Relaxed point defects in Cu4AlGa3Te8 (P-4)

Each is one defect in a periodic cell, named by the atoms that it adds and removes. Nearby atoms may have rearranged, and its site needn't be the most stable one. Unless it was free, the lattice is the bulk crystal's, which may come from another functional.

One interstitial H atom (Al4Cu16Ga12HTe32, charge +1), relaxed in HSE06:
65
Lattice="-12.0083 0 0 0 -12.0083 0 -6.0041 -6.0041 11.9537" pbc="T T T"
Al -3.034 -8.978 0.019
Al -9.013 -3.024 0.011
Al -3.021 -3.024 0.005
H -11.127 -11.351 0.551
Te -4.554 -10.501 1.49
Te -7.447 -7.477 1.516
Te -1.479 -7.482 1.488
Te -10.558 -4.505 1.495
Te -4.556 -4.507 1.497
Te -7.458 -1.507 1.472
Te -1.501 -1.545 1.548
Te -10.358 -10.314 1.668
Ga -3.032 -11.99 3.005
Cu -5.999 -9.005 2.99
Cu -12.072 -8.944 3.029
Ga -9.014 -5.983 3.005
Ga -3.018 -5.995 3.006
Cu -11.997 -3.025 3.003
Cu -6.005 -2.999 2.985
Ga -8.916 -12.11 3.093
Te -10.526 -13.572 4.512
Te -4.509 -13.557 4.491
Te -13.518 -10.463 4.487
Te -7.488 -10.455 4.505
Te -4.505 -7.554 4.495
Te -10.506 -7.54 4.502
Te -13.517 -4.456 4.491
Te -7.506 -4.444 4.486
Cu -3.004 -15.005 5.975
Ga -12.015 -11.993 5.995
Ga -5.991 -12.014 5.993
Cu -15.009 -9 5.979
Cu -9.009 -9.006 5.983
Ga -12.026 -5.998 5.988
Ga -6.009 -6.002 5.972
Cu -9.003 -3.007 5.99
Te -13.56 -13.507 7.471
Te -7.557 -13.498 7.475
Te -10.457 -10.506 7.482
Te -4.445 -10.511 7.475
Te -13.558 -7.505 7.48
Te -7.555 -7.5 7.47
Te -10.457 -4.517 7.475
Te -4.451 -4.509 7.469
Ga -11.995 -15.002 8.941
Ga -5.984 -14.997 8.924
Ga -6.017 -9.022 8.934
Cu -15 -12.004 8.965
Cu -9.007 -12.006 8.969
Ga -12.004 -8.999 8.962
Cu -15.006 -5.993 8.955
Cu -9.01 -6.017 8.965
Te -7.552 -16.474 10.431
Te -16.488 -7.491 10.437
Te -13.498 -16.552 10.454
Te -10.516 -13.461 10.46
Te -16.526 -13.449 10.454
Te -13.511 -10.536 10.467
Te -7.509 -10.538 10.465
Te -10.501 -7.47 10.474
Cu -6.357 -6.31 11.641
Al -14.912 -14.903 11.863
Cu -12.007 -11.996 11.944
Cu -11.999 -5.998 11.944
Cu -6.013 -11.996 11.95

One interstitial H atom (Al4Cu16Ga12HTe32, atomic moments summing to 0.6 μB), relaxed in HSE06:
65
Lattice="-12.0083 0 0 0 -12.0083 0 -6.0041 -6.0041 11.9537" pbc="T T T"
Cu -11.744 -0.168 0.179
H -10.759 -1.097 1.022
Te -4.572 -10.465 1.481
Te -10.519 -10.345 1.537
Te -7.459 -7.455 1.49
Te -1.493 -7.455 1.47
Te -10.583 -4.452 1.474
Te -4.566 -4.474 1.481
Te -7.498 -1.45 1.469
Te -1.53 -1.508 1.52
Ga -9.029 -11.961 2.976
Ga -3.052 -11.97 2.987
Cu -6.03 -8.978 2.992
Cu -12.068 -8.92 3
Ga -9.028 -5.953 2.96
Ga -3.025 -5.966 2.991
Cu -12.038 -2.989 3.006
Cu -6.038 -2.963 2.954
Te -10.52 -13.522 4.472
Te -4.526 -13.542 4.47
Te -13.534 -10.433 4.468
Te -7.518 -10.442 4.496
Te -10.512 -7.509 4.469
Te -4.519 -7.524 4.482
Te -13.527 -4.44 4.503
Te -7.531 -4.412 4.463
Ga -6.028 -5.966 5.949
Cu -9.029 -14.979 5.972
Cu -3.01 -14.96 5.969
Ga -12.019 -11.974 5.959
Ga -6.029 -12.016 5.973
Cu -9.034 -8.978 5.962
Cu -3.018 -8.981 5.965
Ga -11.995 -5.977 5.982
Te -4.473 -10.509 7.444
Te -13.551 -7.482 7.45
Te -7.589 -7.455 7.444
Te -4.484 -4.458 7.445
Te -13.559 -13.466 7.468
Te -7.57 -13.507 7.494
Te -10.48 -10.482 7.472
Te -10.449 -4.485 7.499
Ga -12.01 -14.974 8.949
Ga -6.053 -9.006 8.875
Cu -14.985 -5.931 8.888
Ga -6.021 -15.017 8.991
Cu -15.008 -11.963 8.963
Cu -9.022 -11.982 8.959
Ga -12.032 -8.987 8.965
Cu -8.961 -5.952 9.019
Te -16.488 -7.476 10.291
Te -13.527 -16.505 10.45
Te -16.524 -13.429 10.445
Te -7.526 -10.503 10.45
Te -10.524 -7.434 10.45
Te -10.485 -13.476 10.464
Te -13.53 -10.504 10.489
Te -7.396 -16.615 10.586
Cu -12.023 -17.974 11.929
Al -14.994 -14.928 11.929
Cu -11.997 -11.989 11.925
Cu -6.018 -11.969 11.928
Al -9.045 -8.981 11.937
Al -15.073 -8.926 11.942
Al -8.986 -15.025 11.951

One interstitial H atom (Al4Cu16Ga12HTe32, charge -1), relaxed in HSE06:
65
Lattice="-12.0083 0 0 0 -12.0083 0 -6.0041 -6.0041 11.9537" pbc="T T T"
Al -3.021 -9.017 0.013
Al -2.973 -3.067 0.011
Al -8.785 -9.386 0.363
Te -7.423 -1.546 1.434
Te -10.839 -10.522 1.496
H -7.893 -10.45 1.453
Te -4.571 -10.507 1.497
Te -1.482 -7.487 1.482
Te -10.556 -4.502 1.5
Te -4.559 -4.509 1.503
Te -1.482 -1.559 1.53
Te -7.43 -7.47 1.557
Ga -8.749 -11.604 2.587
Ga -3.016 -12.006 2.99
Ga -9.007 -5.99 3.003
Ga -2.977 -5.966 3.004
Cu -6.02 -3.013 3.013
Cu -12.123 -8.967 3.063
Cu -5.927 -8.936 3.051
Cu -11.904 -2.935 3.051
Te -10.334 -13.414 4.376
Te -4.508 -13.56 4.497
Te -13.544 -10.501 4.543
Te -7.457 -10.387 4.527
Te -10.513 -7.555 4.492
Te -4.419 -7.521 4.542
Te -7.527 -4.452 4.52
Te -13.473 -4.419 4.482
Ga -11.934 -12.098 5.909
Cu -15.006 -15.014 5.987
Cu -9.042 -14.946 5.956
Ga -6.022 -12.019 5.99
Cu -9.028 -9.003 6.005
Ga -12.008 -5.998 5.978
Ga -5.989 -5.993 5.982
Cu -15.02 -9.05 6.051
Te -13.536 -13.503 7.463
Te -7.519 -13.535 7.508
Te -10.46 -10.552 7.472
Te -4.454 -10.572 7.529
Te -13.531 -7.522 7.481
Te -7.525 -7.515 7.471
Te -10.451 -4.497 7.456
Te -4.458 -4.503 7.497
Ga -12.023 -15.029 8.948
Cu -15.017 -6.034 8.95
Cu -8.993 -5.999 8.922
Cu -15.028 -12.106 9.031
Cu -8.994 -12.03 8.975
Ga -11.983 -9.036 8.958
Ga -6.008 -9.043 8.973
Ga -5.915 -14.955 9.05
Te -13.453 -16.637 10.422
Te -7.534 -16.525 10.437
Te -10.418 -7.532 10.43
Te -10.522 -13.491 10.467
Te -13.516 -10.552 10.457
Te -7.457 -10.614 10.498
Te -16.527 -7.485 10.466
Te -16.315 -13.656 10.624
Cu -17.896 -12.104 11.919
Cu -12.015 -12.008 11.944
Cu -11.919 -6.077 11.886
Cu -6.131 -6.082 11.894
Al -15.019 -9.025 11.952
